Relaxed surfaces of TaScGe (I4/mmm)

Miller indices refer to the conventional cell with roughly a = 3.9 Å, c = 14.8 Å. A slab's termination, or an adsorbate's site, needn't be the most stable one. Unless it was free, the lattice is the bulk crystal's, which may come from another functional.

A (001) slab (4 Ge, 4 Sc and 4 Ta atoms), relaxed in RPBE:
12
Lattice="3.9535 0 0 0 3.9535 0 0 0 27.6337" pbc="T T F"
Sc 1.977 1.977 7.569
Ge 0 0 8.016
Ta 1.977 0 10.06
Ta 0 1.977 10.06
Ge 0 0 12.083
Sc 1.977 1.977 12.67
Sc 0 0 14.963
Ge 1.977 1.977 15.551
Ta 1.977 0 17.573
Ta 0 1.977 17.573
Ge 1.977 1.977 19.618
Sc 0 0 20.065

A (001) slab with O added as an adsorbate (16 Ge, 1 O, 16 Sc and 16 Ta atoms), relaxed in RPBE with the first 24 atoms held:
49
Lattice="7.9071 0 0 0 7.9071 0 0 0 27.6337" pbc="T T F"
Sc 1.977 1.977 6.319
Sc 5.93 1.977 6.319
Sc 1.977 5.93 6.319
Sc 5.93 5.93 6.319
Ge 0 0 6.766
Ge 3.954 0 6.766
Ge 0 3.954 6.766
Ge 3.954 3.954 6.766
Ta 1.977 0 8.81
Ta 5.93 0 8.81
Ta 0 1.977 8.81
Ta 3.954 1.977 8.81
Ta 1.977 3.954 8.81
Ta 5.93 3.954 8.81
Ta 0 5.93 8.81
Ta 3.954 5.93 8.81
Ge 0 0 10.833
Ge 3.954 0 10.833
Ge 0 3.954 10.833
Ge 3.954 3.954 10.833
Sc 1.977 1.977 11.42
Sc 5.93 1.977 11.42
Sc 1.977 5.93 11.42
Sc 5.93 5.93 11.42
Sc 3.961 0 13.717
Sc 7.9 0 13.717
Sc 3.971 3.954 13.7
Sc 7.889 3.954 13.7
Ge 1.977 1.954 14.294
Ge 5.93 1.959 14.333
Ge 5.93 5.948 14.333
Ge 1.977 5.953 14.294
Ta 1.977 3.954 16.2
Ta 3.971 1.954 16.334
Ta 7.89 1.954 16.334
Ta 5.93 3.954 16.331
Ta 3.971 5.953 16.334
Ta 7.89 5.953 16.334
Ta 1.977 0 16.36
Ta 5.93 0 16.408
Ge 1.977 2.159 18.252
Ge 1.977 5.748 18.252
Ge 5.93 1.936 18.433
Ge 5.93 5.971 18.433
Sc 3.999 3.954 18.84
Sc 7.862 3.954 18.84
Sc 0.385 0 19.154
Sc 3.569 0 19.154
O 1.977 0 20.273

A (001) slab (16 Ge, 16 Sc and 16 Ta atoms), relaxed in RPBE with the first 24 atoms held:
48
Lattice="7.9071 0 0 0 7.9071 0 0 0 27.6337" pbc="T T F"
Sc 1.977 1.977 6.319
Sc 5.93 1.977 6.319
Sc 1.977 5.93 6.319
Sc 5.93 5.93 6.319
Ge 0 0 6.766
Ge 3.954 0 6.766
Ge 0 3.954 6.766
Ge 3.954 3.954 6.766
Ta 1.977 0 8.81
Ta 5.93 0 8.81
Ta 0 1.977 8.81
Ta 3.954 1.977 8.81
Ta 1.977 3.954 8.81
Ta 5.93 3.954 8.81
Ta 0 5.93 8.81
Ta 3.954 5.93 8.81
Ge 0 0 10.833
Ge 3.954 0 10.833
Ge 0 3.954 10.833
Ge 3.954 3.954 10.833
Sc 1.977 1.977 11.42
Sc 5.93 1.977 11.42
Sc 1.977 5.93 11.42
Sc 5.93 5.93 11.42
Sc 0 0 13.713
Sc 3.954 0 13.713
Sc 0 3.954 13.713
Sc 3.954 3.954 13.713
Ge 1.977 1.977 14.299
Ge 5.93 1.977 14.299
Ge 1.977 5.93 14.299
Ge 5.93 5.93 14.299
Ta 1.977 0 16.32
Ta 5.93 0 16.319
Ta 0 1.977 16.32
Ta 3.954 1.977 16.32
Ta 1.977 3.954 16.32
Ta 5.93 3.954 16.32
Ta 0 5.93 16.32
Ta 3.954 5.93 16.32
Ge 1.977 1.977 18.367
Ge 5.93 1.976 18.367
Ge 1.977 5.93 18.367
Ge 5.93 5.931 18.367
Sc 0 0 18.812
Sc 3.953 0 18.812
Sc 3.954 3.954 18.812
Sc 7.906 3.954 18.812
